Relaxed structures: Au9In4 with Pt on 4 of 36 Au sites and Zn on 3 of 16 In sites

The cell and atoms relaxed within their starting symmetry. The learned potential PET-MAD chose the sites of any additives.

The crystal (Au32In13Pt4Zn3), relaxed in r2SCAN:
52
Lattice="9.8809 -0.0076 -0.1236 -0.0089 9.826 -0.0049 -0.1242 -0.0048 9.8435" pbc="T T T"
Au 6.497 -0.001 -0.014
In 6.38 2.977 0.014
In 2.96 3.21 0.09
In 6.672 6.756 0.45
Au 8.958 8.505 0.855
Au 1.31 1.166 1.195
Pt 4.737 4.909 1.273
Au 8.33 1.723 1.59
Au 8.172 4.611 1.729
Au 1.79 8.205 1.772
Au 1.472 5.246 1.867
Au 4.692 8.317 1.897
Au 5.44 1.38 2.249
Zn 7.102 9.197 2.708
Au 3.181 3.053 2.914
Zn 3.138 0.32 2.996
In 9.416 6.835 3.099
Pt 6.584 6.531 3.223
Au 9.739 9.783 3.343
In 0.296 3.057 3.418
In 6.044 3.814 3.489
In 3.65 6.196 3.457
Au 7.687 1.586 4.442
Pt 1.417 5.325 4.746
Au 1.935 8.317 4.662
Au 8.518 4.757 4.882
Au 4.825 8.308 4.89
Au 4.82 1.249 5.044
Au 1.985 1.496 5.023
Au 7.739 8.338 5.101
In 3.523 3.813 5.814
In 6.239 6.187 6.097
Au 9.771 0.082 6.178
Pt 6.329 3.477 6.179
In 0.107 6.893 6.574
Au 2.998 6.717 6.773
Zn 3.199 9.55 6.751
In 9.042 2.893 6.87
In 6.758 0.486 6.969
Au 1.459 4.463 7.588
Au 1.695 1.648 7.867
Au 4.542 2.006 7.865
Au 7.877 7.79 7.994
Au 5.055 8.096 7.99
Au 4.785 4.961 8.256
Au 7.671 4.887 8.4
Au 1.307 8.71 8.568
Au 8.94 0.816 8.805
Au 0.125 6.308 9.411
Au 3.563 0.179 9.741
In 3.029 6.699 9.672
Au -0.047 3.503 9.831
